Relaxed structures: R-3m MoB2(01-12) on Pm-3m BaSnO3(100)

4 cells of MoB2(01-12) on 5 of BaSnO3(100), with [2-1-10] along [011]; the film is strained by +1.5% and −3.1% in the plane and +0.5% along its normal. The learned potential PET-MAD placed the film on the substrate, for up to three pairs of terminations. DFT then relaxed up to 6 Å on each side of the interface, with the rest of the substrate held and the rest of the film rigid, and the same atoms of each slab alone.

The interface (80 B, 25 Ba, 40 Mo, 75 O and 25 Sn atoms), relaxed in r2SCAN+rVV10:
245
Lattice="4.1233 4.1233 0 -12.3698 8.2465 0 0 0 46.08" pbc="T T F"
O -2.065 2.06 6.937
O 2.059 2.06 6.937
O -6.188 6.183 6.937
O -2.065 6.183 6.937
O -6.188 10.307 6.937
Ba -4.122 4.122 7.061
Ba 0.001 4.122 7.061
Ba -12.368 8.245 7.061
Ba -8.245 8.245 7.061
Ba -4.122 8.245 7.061
Sn -2.063 2.059 8.976
O 0 2.06 8.997
Sn 2.061 2.059 8.976
O -2.061 4.122 8.998
O 2.062 4.122 8.998
O -8.246 6.183 8.997
Sn -6.186 6.183 8.976
O -4.123 6.183 8.997
Sn -2.063 6.183 8.976
O 0 6.183 8.997
O -10.308 8.245 8.998
O -6.184 8.245 8.998
O -2.061 8.245 8.998
O -8.247 10.306 8.997
Sn -6.186 10.306 8.976
O -2.063 2.062 11.047
O 2.061 2.062 11.047
O -6.186 6.185 11.047
O -2.063 6.185 11.047
O -6.186 10.309 11.047
Ba -4.126 4.12 11.076
Ba -0.003 4.12 11.076
Ba 4.121 4.12 11.076
Ba -8.249 8.244 11.076
Ba -4.126 8.244 11.076
Sn -2.062 2.062 13.11
O 0 2.062 13.11
Sn 2.062 2.062 13.11
O -6.185 4.123 13.11
O -2.062 4.123 13.11
O 2.062 4.123 13.11
O -8.247 6.185 13.11
Sn -6.185 6.185 13.11
O -4.123 6.185 13.11
Sn -2.062 6.185 13.11
O 0 6.185 13.11
O -10.308 8.246 13.11
O -6.185 8.246 13.11
O -8.246 10.308 13.11
Sn -6.185 10.308 13.11
Ba 0 0 15.172
O -2.062 2.062 15.172
O 2.062 2.062 15.172
Ba -4.123 4.123 15.172
Ba 0 4.123 15.172
O -6.185 6.185 15.172
O -2.062 6.185 15.172
Ba -8.246 8.246 15.172
Ba -4.123 8.246 15.172
O -6.185 10.308 15.172
Sn -2.062 2.062 17.233
O 0 2.062 17.233
Sn 2.062 2.062 17.233
O -6.185 4.123 17.233
O -2.062 4.123 17.233
O 2.062 4.123 17.233
O -8.247 6.185 17.233
Sn -6.185 6.185 17.233
O -4.123 6.185 17.233
Sn -2.062 6.185 17.233
O 0 6.185 17.233
O -10.308 8.246 17.233
O -6.185 8.246 17.233
O -8.246 10.308 17.233
Sn -6.185 10.308 17.233
Ba 0 0 19.295
O -2.062 2.062 19.295
O 2.062 2.062 19.295
Ba -4.123 4.123 19.295
Ba 0 4.123 19.295
O -6.185 6.185 19.295
O -2.062 6.185 19.295
Ba -8.246 8.246 19.295
Ba -4.123 8.246 19.295
O -6.185 10.308 19.295
O 0.019 2.041 21.335
O -2.08 4.138 21.295
O 2.082 4.104 21.335
O -8.245 6.189 21.306
O -0.015 6.204 21.295
O -6.188 8.245 21.306
Sn -6.183 10.306 21.302
Sn -2.069 2.069 21.363
Sn 2.045 2.079 21.367
O -6.206 4.148 21.445
Sn -6.193 6.193 21.382
O -4.148 6.206 21.445
Sn -2.036 6.16 21.376
O -10.291 8.227 21.365
O -8.227 10.291 21.365
O -2.065 2.066 23.348
Ba -4.084 8.207 23.26
Ba -8.32 8.321 23.255
Ba -0.109 0.108 23.36
O -1.985 6.108 23.434
O -10.236 10.235 23.445
O -6.032 10.155 23.389
Ba -3.947 3.947 23.508
Ba 0.012 4.111 23.634
O -6.503 6.504 23.604
O -6.272 4.213 25.1
O -4.212 6.27 25.1
O 0.145 1.889 25.327
O 2.233 3.978 25.325
Sn -6.144 10.268 25.34
Sn -2.264 6.387 25.494
O -9.983 8.125 25.489
O -8.125 9.985 25.489
Sn -6.1 6.101 25.587
Sn -10.232 10.232 25.596
O -2.138 4.322 25.657
O -0.2 6.263 25.657
Sn -1.509 1.508 26.403
O -7.983 6.063 26.536
O -6.061 7.984 26.535
Mo -2.223 4.173 27.568
Mo -0.049 6.347 27.569
Mo -9.465 7.465 27.57
Mo -7.464 9.467 27.57
B -2.392 6.516 27.899
B -9.697 9.698 27.891
B -4.437 4.437 27.972
B -7.935 5.873 27.98
B -5.873 7.937 27.98
B -7.536 11.661 28.009
B -0.768 2.785 28.304
B 1.34 4.892 28.303
B -3.655 5.722 28.648
B -1.599 7.779 28.647
B -10.908 8.843 28.697
B -5.402 9.527 28.735
B -8.841 10.911 28.696
B -0.242 4.367 28.758
B -7.477 7.479 28.782
B -2.348 2.349 28.936
Mo -5.898 5.898 29.243
Mo -0.745 0.748 29.288
Mo 1.315 2.81 29.31
Mo -3.85 7.975 29.265
Mo -1.651 5.773 30.021
Mo -8.842 8.843 30.014
Mo -6.797 10.921 30.036
Mo -3.721 3.722 30.124
B -3.906 5.976 30.446
B -1.85 8.03 30.446
B -11.102 9.05 30.48
B -5.259 9.382 30.532
B -9.048 11.105 30.479
B -0.123 4.246 30.598
B -7.327 7.326 30.55
B -2.194 2.194 30.67
B -1.721 3.799 31.304
B -5.137 5.138 31.317
B 0.325 5.846 31.304
B -8.928 6.872 31.273
B -3.062 7.186 31.318
B -6.871 8.928 31.273
B -10.267 10.269 31.332
B -8.202 12.328 31.336
Mo -0.178 2.248 31.794
Mo 1.875 4.302 31.794
Mo -7.389 5.323 31.765
Mo -5.324 7.389 31.765
Mo -3.114 5.18 32.57
Mo -1.052 7.242 32.57
Mo -10.33 8.273 32.57
Mo -8.268 10.334 32.57
B -0.232 0.232 33.031
B 1.83 2.293 33.031
B -5.386 5.386 33.031
B -3.324 7.448 33.031
B -1.581 3.633 33.094
B 0.48 5.694 33.094
B -8.797 6.725 33.094
B -6.736 8.787 33.094
B -3.198 3.2 33.809
B -1.137 5.261 33.809
B -8.352 8.354 33.809
B -6.291 10.415 33.809
B 0.607 1.456 33.872
B 2.668 3.517 33.872
B -6.609 4.548 33.872
B -4.547 6.61 33.872
Mo -1.664 1.659 34.333
Mo 0.398 3.72 34.333
Mo -6.818 6.813 34.333
Mo -4.756 8.874 34.333
Mo -4.606 4.607 35.127
Mo -2.544 6.669 35.127
Mo -9.76 9.761 35.127
Mo -7.698 11.823 35.127
B 0.33 1.73 35.579
B -3.057 3.052 35.627
B 2.392 3.792 35.579
B -6.886 4.823 35.579
B -0.995 5.114 35.627
B -4.824 6.884 35.579
B -8.211 8.207 35.627
B -6.149 10.268 35.627
B -2.609 4.667 36.311
B -0.547 6.729 36.311
B -9.824 7.76 36.311
B -7.763 9.821 36.311
B -0.889 0.888 36.438
B 1.172 2.95 36.438
B -6.043 6.042 36.438
B -3.982 8.104 36.438
Mo -1.074 3.135 36.844
Mo 0.987 5.196 36.844
Mo -8.29 6.227 36.844
Mo -6.229 8.289 36.844
Mo -4.025 6.088 37.609
Mo -1.963 8.15 37.609
Mo -11.24 9.181 37.609
Mo -9.179 11.242 37.609
B -2.466 4.529 38.217
B -0.404 6.591 38.217
B -9.681 7.622 38.217
B -7.62 9.684 38.217
B -1.059 1.059 38.268
B 1.003 3.12 38.268
B -6.213 6.213 38.268
B -4.151 8.274 38.268
B -4.029 4.03 38.512
B -1.967 6.091 38.512
B -9.183 9.184 38.512
B -7.121 11.245 38.512
B -0.286 2.348 38.986
B 1.775 4.41 38.986
B -7.502 5.44 38.986
B -5.44 7.502 38.986
Mo -2.487 2.49 39.197
Mo -0.425 4.551 39.197
Mo -7.641 7.644 39.197
Mo -5.579 9.705 39.197

The strained slab of R-3m MoB2(01-12) alone (80 B and 40 Mo atoms), relaxed in r2SCAN+rVV10:
120
Lattice="4.1233 4.1233 0 -12.3698 8.2465 0 0 0 25.6" pbc="T T F"
Mo -2.205 4.274 7.049
Mo -0.144 6.335 7.049
Mo -9.421 7.366 7.049
Mo -7.36 9.428 7.049
B -4.41 4.418 7.237
B -2.349 6.48 7.237
B -9.564 9.572 7.237
B -7.503 11.634 7.237
B -0.674 2.744 7.694
B 1.388 4.805 7.694
B -7.89 5.836 7.694
B -5.828 7.898 7.694
B -3.648 5.718 7.943
B -1.587 7.779 7.943
B -10.864 8.81 7.943
B -8.802 10.872 7.943
B -2.241 2.248 8.039
B -0.179 4.31 8.039
B -7.395 7.403 8.039
B -5.333 9.464 8.039
Mo -0.698 0.705 8.628
Mo 1.364 2.767 8.628
Mo -5.852 5.859 8.628
Mo -3.79 7.921 8.628
Mo -3.644 3.651 9.398
Mo -1.583 5.713 9.398
Mo -8.799 8.805 9.398
Mo -6.737 10.867 9.398
B -3.825 5.894 9.801
B -1.763 7.956 9.801
B -11.041 8.986 9.801
B -8.979 11.048 9.801
B -2.116 2.123 9.941
B -0.055 4.185 9.941
B -7.27 7.277 9.941
B -5.209 9.339 9.941
B -1.657 3.725 10.632
B 0.405 5.787 10.632
B -8.873 6.817 10.632
B -6.811 8.879 10.632
B -5.043 5.051 10.662
B -2.981 7.112 10.662
B -10.197 10.205 10.662
B -8.135 12.266 10.662
Mo -0.114 2.181 11.118
Mo 1.948 4.243 11.118
Mo -7.33 5.274 11.118
Mo -5.268 7.335 11.118
Mo -3.048 5.122 11.92
Mo -0.987 7.183 11.92
Mo -10.264 8.214 11.92
Mo -8.202 10.276 11.92
B -0.166 0.173 12.381
B 1.896 2.235 12.381
B -1.516 3.574 12.444
B -5.32 5.327 12.381
B 0.546 5.636 12.444
B -8.732 6.667 12.444
B -3.258 7.389 12.381
B -6.67 8.728 12.444
B 0.672 1.397 13.221
B -3.133 3.141 13.158
B 2.734 3.459 13.221
B -6.543 4.489 13.221
B -1.071 5.203 13.158
B -4.482 6.551 13.221
B -8.287 8.295 13.158
B -6.225 10.357 13.158
Mo -1.598 1.6 13.683
Mo 0.463 3.662 13.683
Mo -6.752 6.754 13.683
Mo -4.691 8.816 13.683
Mo -4.54 4.548 14.476
Mo -2.479 6.61 14.476
Mo -9.694 9.702 14.476
Mo -7.633 11.764 14.476
B 0.395 1.672 14.929
B 2.457 3.733 14.929
B -6.82 4.764 14.929
B -4.759 6.826 14.929
B -2.991 2.994 14.976
B -0.929 5.056 14.976
B -8.145 8.148 14.976
B -6.084 10.21 14.976
B -2.543 4.608 15.66
B -0.482 6.67 15.66
B -9.759 7.701 15.66
B -7.697 9.762 15.66
B -0.824 0.829 15.788
B 1.238 2.891 15.788
B -5.978 5.983 15.788
B -3.916 8.045 15.788
Mo -1.009 3.076 16.194
Mo 1.053 5.138 16.194
Mo -8.225 6.168 16.194
Mo -6.163 8.23 16.194
Mo -3.959 6.03 16.958
Mo -1.898 8.091 16.958
Mo -11.175 9.122 16.958
Mo -9.113 11.184 16.958
B -0.993 1 17.618
B 1.069 3.062 17.618
B -2.4 4.471 17.567
B -6.147 6.154 17.618
B -0.339 6.532 17.567
B -9.616 7.563 17.567
B -4.086 8.216 17.618
B -7.554 9.625 17.567
B -3.963 3.971 17.862
B -1.902 6.033 17.862
B -9.117 9.125 17.862
B -7.056 11.187 17.862
B -0.221 2.289 18.336
B 1.841 4.351 18.336
B -7.436 5.382 18.336
B -5.375 7.444 18.336
Mo -2.421 2.431 18.547
Mo -0.36 4.492 18.547
Mo -7.576 7.585 18.547
Mo -5.514 9.647 18.547

The interface (80 B, 25 Ba, 40 Mo, 75 O and 25 Sn atoms), relaxed in r2SCAN+rVV10:
245
Lattice="4.1233 4.1233 0 -12.3698 8.2465 0 0 0 46.08" pbc="T T F"
Sn -2.063 2.06 6.747
O -0.001 2.059 6.729
Sn 2.06 2.06 6.747
O -6.182 4.121 6.728
O -2.059 4.122 6.728
O 2.064 4.122 6.728
O -8.248 6.182 6.729
Sn -6.187 6.184 6.747
O -4.124 6.182 6.729
Sn -2.063 6.184 6.747
O -0.001 6.182 6.729
O -10.306 8.245 6.728
O -6.182 8.245 6.728
O -8.248 10.306 6.729
Sn -6.187 10.307 6.747
Ba -4.125 4.12 8.72
Ba -0.002 4.12 8.72
Ba 4.122 4.12 8.72
Ba -8.248 8.243 8.72
Ba -4.125 8.243 8.72
O -2.062 2.061 8.773
O 2.062 2.061 8.773
O -6.185 6.184 8.773
O -2.062 6.184 8.773
O -6.185 10.307 8.773
Sn -2.061 2.06 10.835
O 0.001 2.061 10.829
O -6.183 4.122 10.83
O -2.059 4.122 10.83
O 2.064 4.122 10.83
O -8.246 6.184 10.829
Sn -6.184 6.183 10.835
O -4.123 6.185 10.829
Sn -2.061 6.183 10.835
O 0.001 6.184 10.829
O -10.306 8.245 10.83
O -6.183 8.245 10.83
Sn -10.307 10.306 10.835
O -8.246 10.308 10.829
Sn -6.184 10.306 10.835
Ba 0 0 12.89
O -2.062 2.062 12.89
O 2.062 2.062 12.89
Ba -4.123 4.123 12.89
Ba 0 4.123 12.89
O -6.185 6.185 12.89
O -2.062 6.185 12.89
Ba -8.246 8.246 12.89
Ba -4.123 8.246 12.89
O -6.185 10.308 12.89
Sn -2.062 2.062 14.951
O 0 2.062 14.951
Sn 2.062 2.062 14.951
O -6.185 4.123 14.951
O -2.062 4.123 14.951
O 2.062 4.123 14.951
O -8.247 6.185 14.951
Sn -6.185 6.185 14.951
O -4.123 6.185 14.951
Sn -2.062 6.185 14.951
O 0 6.185 14.951
O -10.308 8.246 14.951
O -6.185 8.246 14.951
O -8.246 10.308 14.951
Sn -6.185 10.308 14.951
Ba 0 0 17.013
O -2.062 2.062 17.013
O 2.062 2.062 17.013
Ba -4.123 4.123 17.013
Ba 0 4.123 17.013
O -6.185 6.185 17.013
O -2.062 6.185 17.013
Ba -8.246 8.246 17.013
Ba -4.123 8.246 17.013
O -6.185 10.308 17.013
Sn -2.062 2.062 19.075
O 0 2.062 19.075
Sn 2.062 2.062 19.075
O -6.185 4.123 19.075
O -2.062 4.123 19.075
O 2.062 4.123 19.075
O -8.247 6.185 19.075
Sn -6.185 6.185 19.075
O -4.123 6.185 19.075
Sn -2.062 6.185 19.075
O 0 6.185 19.075
O -10.308 8.246 19.075
O -6.185 8.246 19.075
O -8.246 10.308 19.075
Sn -6.185 10.308 19.075
O -2.036 2.036 21.11
Ba -4.144 4.144 21.106
Ba -0.005 4.129 21.091
O -2.013 6.137 21.136
O -6.236 6.237 21.128
Ba -4.124 8.248 21.121
Ba -8.25 8.25 21.102
O -6.221 10.344 21.135
O 2.053 2.071 21.227
Ba -8.238 12.362 21.159
Sn -2.083 2.084 23.118
O -6.196 4.132 23.081
O -4.132 6.195 23.081
O -2.061 4.091 23.208
O -8.29 6.204 23.203
Sn -6.199 6.199 23.172
Sn -2.07 6.194 23.189
O 0.033 6.185 23.21
O -6.202 8.29 23.204
Sn -6.182 10.306 23.191
O -0.067 2.064 23.321
Sn 2.06 2.064 23.299
O 2.06 4.191 23.322
O -10.317 8.211 23.321
O -8.21 10.316 23.321
Ba 0.01 4.114 25.113
Ba -8.211 8.212 25.129
Ba -4.318 4.317 25.185
O -6.187 6.188 25.159
O -2.088 6.212 25.177
O 2.023 2.101 25.267
Ba -4.026 8.147 25.299
Ba -8.24 12.363 25.543
O -6.041 10.167 25.627
O -2.352 2.358 25.822
Mo -2.75 2.752 27.623
Mo -5.993 10.119 27.618
Mo -0.8 4.927 27.916
Mo -8.03 8.034 27.952
B -2.995 5.031 28.086
B -0.903 7.12 28.089
B -10.251 8.195 28.063
B -8.191 10.254 28.063
B 0.688 3.439 28.335
B -6.523 6.526 28.383
B -4.449 8.576 28.395
B -1.331 1.334 28.529
B -2.275 6.401 28.715
B -4.275 4.278 28.78
B -8.097 6.021 28.837
B -6.017 8.1 28.836
B -9.5 9.503 28.756
B -7.406 11.532 28.753
B -0.86 2.941 28.908
B 1.186 4.986 28.908
Mo 0.691 1.373 29.416
Mo 2.752 3.436 29.418
Mo -6.532 4.468 29.375
Mo -4.466 6.533 29.374
Mo -2.273 4.336 30.205
Mo -0.21 6.399 30.209
Mo -9.5 7.424 30.195
Mo -7.422 9.503 30.198
B -4.521 4.525 30.596
B -2.462 6.588 30.583
B -9.673 9.677 30.603
B -7.617 11.744 30.596
B -0.745 2.806 30.747
B 1.321 4.871 30.748
B -7.962 5.899 30.717
B -5.896 7.965 30.717
B -2.346 2.349 31.43
B -0.281 4.407 31.434
B -3.682 5.748 31.449
B -7.499 7.502 31.419
B -1.621 7.81 31.449
B -5.44 9.566 31.417
B -10.895 8.836 31.458
B -8.832 10.899 31.458
Mo -0.8 0.802 31.929
Mo 1.254 2.87 31.922
Mo -5.96 5.963 31.905
Mo -3.896 8.021 31.912
Mo -3.74 3.749 32.709
Mo -1.678 5.81 32.709
Mo -8.894 8.903 32.709
Mo -6.832 10.964 32.709
B -2.208 2.201 33.233
B -0.146 4.263 33.233
B -3.95 6.016 33.17
B -7.362 7.355 33.233
B -1.889 8.078 33.17
B -11.166 9.108 33.17
B -5.3 9.417 33.233
B -9.104 11.17 33.17
B -1.763 3.83 33.947
B 0.299 5.891 33.947
B -8.979 6.922 33.947
B -6.917 8.984 33.947
B -0.019 0.024 34.01
B 2.042 2.086 34.01
B -5.173 5.178 34.01
B -3.112 7.24 34.01
Mo -0.228 2.289 34.471
Mo 1.833 4.35 34.471
Mo -7.444 5.381 34.471
Mo -5.382 7.443 34.471
Mo -3.17 5.237 35.265
Mo -1.109 7.299 35.265
Mo -10.386 8.329 35.265
Mo -8.324 10.391 35.265
B -0.296 0.299 35.718
B 1.765 2.36 35.718
B -5.45 5.453 35.718
B -3.389 7.515 35.718
B -1.621 3.683 35.765
B 0.44 5.744 35.765
B -8.837 6.775 35.765
B -6.775 8.837 35.765
B -3.235 3.236 36.449
B -1.173 5.297 36.449
B -8.389 8.39 36.449
B -6.327 10.451 36.449
B 0.546 1.518 36.576
B 2.608 3.579 36.576
B -6.669 4.61 36.576
B -4.608 6.672 36.576
Mo -1.701 1.703 36.983
Mo 0.361 3.765 36.983
Mo -6.855 6.857 36.983
Mo -4.793 8.919 36.983
Mo -4.651 4.657 37.747
Mo -2.589 6.718 37.747
Mo -9.805 9.811 37.747
Mo -7.743 11.873 37.747
B 0.377 1.689 38.407
B -3.092 3.098 38.355
B 2.438 3.75 38.407
B -6.839 4.781 38.407
B -1.03 5.16 38.355
B -4.777 6.843 38.407
B -8.246 8.252 38.355
B -6.184 10.314 38.355
B -2.594 4.66 38.651
B -0.532 6.721 38.651
B -9.809 7.752 38.651
B -7.748 9.814 38.651
B -0.912 0.916 39.125
B 1.149 2.978 39.125
B -6.066 6.071 39.125
B -4.005 8.132 39.125
Mo -1.052 3.119 39.336
Mo 1.01 5.181 39.336
Mo -8.267 6.212 39.336
Mo -6.206 8.274 39.336
